Relaxed structures from a DFT study of cyclo[CCHCH(O)CHCHCH] adsorbed on Ir(211)

They can include metastable forms and reference structures, such as a clean host or a free molecule. Learned potentials proposed many of the starting structures, and made any amorphous part.

A slab (C6H5Ir72O), relaxed in rev-vdW-DF2 with the first 36 atoms held:
84
Lattice="10.5678 0 0 -2.1136 10.3543 0 0 0 25" pbc="T T F"
Ir 9.511 0.863 6
Ir 7.397 2.589 6
Ir 5.284 4.314 6
Ir 3.17 6.04 6
Ir 1.057 7.766 6
Ir -1.057 9.492 6
Ir 3.523 0 6.788
Ir 1.409 1.726 6.788
Ir -0.705 3.451 6.788
Ir 7.75 5.177 6.788
Ir 5.636 6.903 6.788
Ir 3.523 8.629 6.788
Ir 5.988 0.863 7.575
Ir 3.875 2.589 7.575
Ir 1.761 4.314 7.575
Ir -0.352 6.04 7.575
Ir 8.102 7.766 7.575
Ir 5.988 9.492 7.575
Ir 0 0 8.363
Ir 8.454 1.726 8.363
Ir 6.341 3.451 8.363
Ir 4.227 5.177 8.363
Ir 2.114 6.903 8.363
Ir 0 8.629 8.363
Ir 2.466 0.863 9.151
Ir 0.352 2.589 9.151
Ir 8.806 4.314 9.151
Ir 6.693 6.04 9.151
Ir 4.579 7.766 9.151
Ir 2.466 9.492 9.151
Ir 7.045 0 9.938
Ir 4.932 1.726 9.938
Ir 2.818 3.451 9.938
Ir 0.705 5.177 9.938
Ir -1.409 6.903 9.938
Ir 7.045 8.629 9.938
Ir 9.492 0.843 10.715
Ir 7.383 2.571 10.716
Ir 5.27 4.303 10.718
Ir 3.162 6.024 10.722
Ir 1.052 7.755 10.712
Ir -1.069 9.474 10.717
Ir 1.384 1.704 11.459
Ir 9.85 3.43 11.464
Ir 7.729 5.159 11.483
Ir 5.639 6.858 11.514
Ir 3.518 8.602 11.467
Ir 1.392 10.341 11.452
Ir -0.329 6.026 12.238
Ir 5.997 0.864 12.253
Ir 3.859 2.61 12.262
Ir 1.756 4.346 12.292
Ir 8.084 7.773 12.283
Ir 6.016 9.482 12.288
Ir 8.463 1.713 13.129
Ir 6.319 3.439 13.085
Ir 4.208 5.18 13.141
Ir 2.12 6.91 13.138
Ir 0.024 8.643 13.118
Ir 8.452 10.351 13.142
Ir 2.462 0.853 13.78
Ir 0.357 2.568 13.776
Ir 8.789 4.256 13.758
Ir 4.578 7.788 13.794
Ir 2.453 9.489 13.778
Ir 6.666 6.019 13.978
Ir 4.865 1.657 14.498
Ir 2.746 3.385 14.522
Ir -1.378 6.934 14.457
Ir 4.849 10.339 14.505
Ir 0.611 5.103 14.65
Ir 7.017 8.638 14.593
H 6.461 3.811 15.934
C 8.583 4.345 15.87
C 7.158 4.655 15.941
C -1.008 5.465 16.002
C 6.68 5.954 16.223
H 8.884 3.369 16.27
H 5.63 6.054 16.514
O 7.234 8.287 16.509
C 9.095 6.725 16.552
C 7.607 6.959 16.89
H -0.78 7.422 17.036
H 7.444 6.91 17.988

A slab (C6H5Ir72O), relaxed in rev-vdW-DF2 with the first 36 atoms held:
84
Lattice="10.5678 0 0 -2.1136 10.3543 0 0 0 25" pbc="T T F"
Ir 9.511 0.863 6
Ir 7.397 2.589 6
Ir 5.284 4.314 6
Ir 3.17 6.04 6
Ir 1.057 7.766 6
Ir -1.057 9.492 6
Ir 3.523 0 6.788
Ir 1.409 1.726 6.788
Ir -0.705 3.451 6.788
Ir 7.75 5.177 6.788
Ir 5.636 6.903 6.788
Ir 3.523 8.629 6.788
Ir 5.988 0.863 7.575
Ir 3.875 2.589 7.575
Ir 1.761 4.314 7.575
Ir -0.352 6.04 7.575
Ir 8.102 7.766 7.575
Ir 5.988 9.492 7.575
Ir 0 0 8.363
Ir 8.454 1.726 8.363
Ir 6.341 3.451 8.363
Ir 4.227 5.177 8.363
Ir 2.114 6.903 8.363
Ir 0 8.629 8.363
Ir 2.466 0.863 9.151
Ir 0.352 2.589 9.151
Ir 8.806 4.314 9.151
Ir 6.693 6.04 9.151
Ir 4.579 7.766 9.151
Ir 2.466 9.492 9.151
Ir 7.045 0 9.938
Ir 4.932 1.726 9.938
Ir 2.818 3.451 9.938
Ir 0.705 5.177 9.938
Ir -1.409 6.903 9.938
Ir 7.045 8.629 9.938
Ir 9.487 0.854 10.73
Ir 7.397 2.566 10.727
Ir 5.271 4.307 10.703
Ir 3.159 6.031 10.709
Ir 1.044 7.748 10.721
Ir -1.072 9.474 10.714
Ir 1.384 1.697 11.448
Ir 5.622 6.891 11.449
Ir 9.854 3.423 11.464
Ir 7.739 5.141 11.462
Ir 3.495 8.602 11.455
Ir 1.394 10.328 11.45
Ir 6.003 0.871 12.261
Ir 3.874 2.603 12.254
Ir 1.758 4.322 12.251
Ir -0.347 6.035 12.311
Ir 8.124 7.763 12.278
Ir 5.992 9.517 12.269
Ir 6.316 3.457 13.088
Ir 4.217 5.187 13.138
Ir 2.094 6.886 13.146
Ir 8.454 10.344 13.127
Ir -0.021 8.611 13.151
Ir 8.426 1.747 13.509
Ir 2.468 0.827 13.763
Ir 0.424 2.548 13.761
Ir 8.77 4.37 13.812
Ir 6.627 6.068 13.752
Ir 4.54 7.744 13.772
Ir 2.44 9.467 13.771
Ir 4.867 1.638 14.496
Ir 2.852 3.373 14.498
Ir 6.943 8.595 14.496
Ir 4.821 10.236 14.546
Ir 0.688 5.115 14.623
Ir 9.071 6.902 14.578
C 8.907 2.755 15.308
C -0.278 2.453 15.747
C 8.24 3.917 15.843
H 7.151 3.922 15.953
H -0.104 1.444 16.139
C 0.499 3.55 16.352
O 8.595 6.27 16.394
C -0.081 4.819 16.627
C 8.979 4.939 16.73
H 1.464 3.283 16.801
H 0.461 5.499 17.295
H 8.669 4.8 17.788

A slab (C6H5Ir72O), relaxed in rev-vdW-DF2 with the first 36 atoms held:
84
Lattice="10.5678 0 0 -2.1136 10.3543 0 0 0 25" pbc="T T F"
Ir 9.511 0.863 6
Ir 7.397 2.589 6
Ir 5.284 4.314 6
Ir 3.17 6.04 6
Ir 1.057 7.766 6
Ir -1.057 9.492 6
Ir 3.523 0 6.788
Ir 1.409 1.726 6.788
Ir -0.705 3.451 6.788
Ir 7.75 5.177 6.788
Ir 5.636 6.903 6.788
Ir 3.523 8.629 6.788
Ir 5.988 0.863 7.575
Ir 3.875 2.589 7.575
Ir 1.761 4.314 7.575
Ir -0.352 6.04 7.575
Ir 8.102 7.766 7.575
Ir 5.988 9.492 7.575
Ir 0 0 8.363
Ir 8.454 1.726 8.363
Ir 6.341 3.451 8.363
Ir 4.227 5.177 8.363
Ir 2.114 6.903 8.363
Ir 0 8.629 8.363
Ir 2.466 0.863 9.151
Ir 0.352 2.589 9.151
Ir 8.806 4.314 9.151
Ir 6.693 6.04 9.151
Ir 4.579 7.766 9.151
Ir 2.466 9.492 9.151
Ir 7.045 0 9.938
Ir 4.932 1.726 9.938
Ir 2.818 3.451 9.938
Ir 0.705 5.177 9.938
Ir -1.409 6.903 9.938
Ir 7.045 8.629 9.938
Ir 9.505 0.86 10.7
Ir 7.383 2.566 10.713
Ir 5.269 4.294 10.71
Ir 3.149 6.037 10.716
Ir 1.05 7.739 10.72
Ir -1.081 9.471 10.711
Ir 1.388 1.704 11.447
Ir 7.731 5.152 11.449
Ir 9.845 3.429 11.456
Ir 5.611 6.881 11.473
Ir 3.513 8.602 11.473
Ir 1.387 10.33 11.457
Ir 5.996 9.488 12.247
Ir 5.981 0.861 12.259
Ir 3.857 2.608 12.26
Ir 1.776 4.326 12.25
Ir -0.336 6.056 12.28
Ir 8.122 7.753 12.288
Ir 4.256 5.152 13.042
Ir 8.45 1.719 13.125
Ir -0.015 8.662 13.073
Ir 6.341 3.456 13.151
Ir 8.449 10.342 13.154
Ir 2.058 6.921 13.36
Ir 2.451 0.893 13.783
Ir 0.337 2.502 13.759
Ir 8.728 4.291 13.763
Ir 6.727 6.043 13.79
Ir 2.455 9.562 13.786
Ir 4.596 7.718 13.902
Ir 4.889 1.702 14.501
Ir 0.513 4.928 14.485
Ir 6.978 8.584 14.506
Ir 4.885 10.303 14.498
Ir 2.799 3.478 14.591
Ir -1.394 6.866 14.582
C 3.302 6.731 15.158
C 2.093 7.471 15.473
H 2.228 8.571 15.653
C 3.509 5.38 15.756
H 4.529 5.145 16.071
O -0.302 7.408 16.137
C 2.405 4.759 16.424
C 1.075 5.407 16.412
C 1.01 6.931 16.414
H 0.354 4.962 17.114
H 2.608 4.003 17.193
H 1.242 7.333 17.427

A slab (C6H5Ir72O), relaxed in rev-vdW-DF2 with the first 36 atoms held:
84
Lattice="10.5678 0 0 -2.1136 10.3543 0 0 0 25" pbc="T T F"
Ir 9.511 0.863 6
Ir 7.397 2.589 6
Ir 5.284 4.314 6
Ir 3.17 6.04 6
Ir 1.057 7.766 6
Ir -1.057 9.492 6
Ir 3.523 0 6.788
Ir 1.409 1.726 6.788
Ir -0.705 3.451 6.788
Ir 7.75 5.177 6.788
Ir 5.636 6.903 6.788
Ir 3.523 8.629 6.788
Ir 5.988 0.863 7.575
Ir 3.875 2.589 7.575
Ir 1.761 4.314 7.575
Ir -0.352 6.04 7.575
Ir 8.102 7.766 7.575
Ir 5.988 9.492 7.575
Ir 0 0 8.363
Ir 8.454 1.726 8.363
Ir 6.341 3.451 8.363
Ir 4.227 5.177 8.363
Ir 2.114 6.903 8.363
Ir 0 8.629 8.363
Ir 2.466 0.863 9.151
Ir 0.352 2.589 9.151
Ir 8.806 4.314 9.151
Ir 6.693 6.04 9.151
Ir 4.579 7.766 9.151
Ir 2.466 9.492 9.151
Ir 7.045 0 9.938
Ir 4.932 1.726 9.938
Ir 2.818 3.451 9.938
Ir 0.705 5.177 9.938
Ir -1.409 6.903 9.938
Ir 7.045 8.629 9.938
Ir 9.488 0.848 10.744
Ir 7.396 2.561 10.712
Ir 5.275 4.298 10.699
Ir 3.145 6.025 10.702
Ir 1.045 7.761 10.706
Ir -1.058 9.491 10.7
Ir 1.386 1.706 11.467
Ir 9.827 3.431 11.5
Ir 7.735 5.157 11.471
Ir 5.618 6.875 11.467
Ir 3.495 8.604 11.454
Ir 1.392 10.337 11.457
Ir -0.356 6.041 12.248
Ir 8.115 7.773 12.235
Ir 5.981 0.884 12.255
Ir 3.879 2.577 12.253
Ir 1.78 4.304 12.284
Ir 5.993 9.487 12.251
Ir 4.181 5.213 13.021
Ir 10.564 0.001 13.139
Ir 6.29 3.457 13.124
Ir 2.086 6.92 13.14
Ir -0.022 8.63 13.142
Ir 8.472 1.774 13.184
Ir 2.427 0.86 13.783
Ir 0.395 2.599 13.806
Ir 4.561 7.764 13.778
Ir 2.445 9.461 13.769
Ir 8.783 4.323 13.915
Ir 6.629 6.035 13.855
Ir 2.919 3.489 14.549
Ir 0.667 5.136 14.508
Ir 9.11 6.87 14.501
Ir 6.99 8.533 14.488
Ir 4.859 10.219 14.511
Ir 4.88 1.566 14.566
C 6.16 4.397 15.001
O 8.088 1.468 15.285
C 7.459 3.896 15.597
C 4.853 4.174 15.73
C 7.388 2.45 16.106
H 4.413 5.046 16.233
C 5.949 1.982 16.356
C 4.828 2.899 16.425
H 7.817 4.553 16.408
H 5.895 1.146 17.062
H 7.934 2.402 17.068
H 4.042 2.713 17.162

A slab (C6H5Ir72O), relaxed in rev-vdW-DF2 with the first 36 atoms held:
84
Lattice="10.5678 0 0 -2.1136 10.3543 0 0 0 25" pbc="T T F"
Ir 9.511 0.863 6
Ir 7.397 2.589 6
Ir 5.284 4.314 6
Ir 3.17 6.04 6
Ir 1.057 7.766 6
Ir -1.057 9.492 6
Ir 3.523 0 6.788
Ir 1.409 1.726 6.788
Ir -0.705 3.451 6.788
Ir 7.75 5.177 6.788
Ir 5.636 6.903 6.788
Ir 3.523 8.629 6.788
Ir 5.988 0.863 7.575
Ir 3.875 2.589 7.575
Ir 1.761 4.314 7.575
Ir -0.352 6.04 7.575
Ir 8.102 7.766 7.575
Ir 5.988 9.492 7.575
Ir 0 0 8.363
Ir 8.454 1.726 8.363
Ir 6.341 3.451 8.363
Ir 4.227 5.177 8.363
Ir 2.114 6.903 8.363
Ir 0 8.629 8.363
Ir 2.466 0.863 9.151
Ir 0.352 2.589 9.151
Ir 8.806 4.314 9.151
Ir 6.693 6.04 9.151
Ir 4.579 7.766 9.151
Ir 2.466 9.492 9.151
Ir 7.045 0 9.938
Ir 4.932 1.726 9.938
Ir 2.818 3.451 9.938
Ir 0.705 5.177 9.938
Ir -1.409 6.903 9.938
Ir 7.045 8.629 9.938
Ir 9.497 0.837 10.705
Ir 7.373 2.582 10.736
Ir 5.268 4.296 10.746
Ir 3.161 6.019 10.731
Ir 1.04 7.749 10.71
Ir -1.056 9.49 10.694
Ir 1.39 1.7 11.448
Ir 9.845 3.427 11.442
Ir 7.724 5.163 11.457
Ir 5.62 6.873 11.465
Ir 3.498 8.613 11.453
Ir 1.395 10.33 11.453
Ir -0.35 6.042 12.247
Ir 8.112 7.786 12.237
Ir 5.986 0.882 12.275
Ir 3.899 2.579 12.285
Ir 1.785 4.316 12.251
Ir 5.967 9.512 12.271
Ir 8.473 1.721 13.098
Ir 2.124 6.9 13.143
Ir -0.008 8.616 13.137
Ir 8.444 10.344 13.128
Ir 4.208 5.188 13.258
Ir 6.367 3.393 13.385
Ir 2.393 0.799 13.754
Ir 0.32 2.566 13.771
Ir 8.871 4.311 13.763
Ir 6.734 6.065 13.837
Ir 4.551 7.817 13.772
Ir 2.424 9.421 13.774
Ir 2.683 3.325 14.52
Ir 0.664 5.123 14.489
Ir 9.137 6.859 14.495
Ir 6.993 8.577 14.491
Ir 4.7 1.566 14.582
Ir 5.004 10.301 14.558
C 5.99 4.773 15.185
C 4.584 4.983 15.509
C 6.721 3.583 15.552
H 7.807 3.712 15.732
H 4.317 5.997 15.828
O 6.245 1.153 16.022
C 3.853 3.905 16.194
C 4.575 2.641 16.428
C 6.101 2.55 16.474
H 3.141 4.227 16.966
H 4.102 1.982 17.166
H 6.562 2.611 17.48
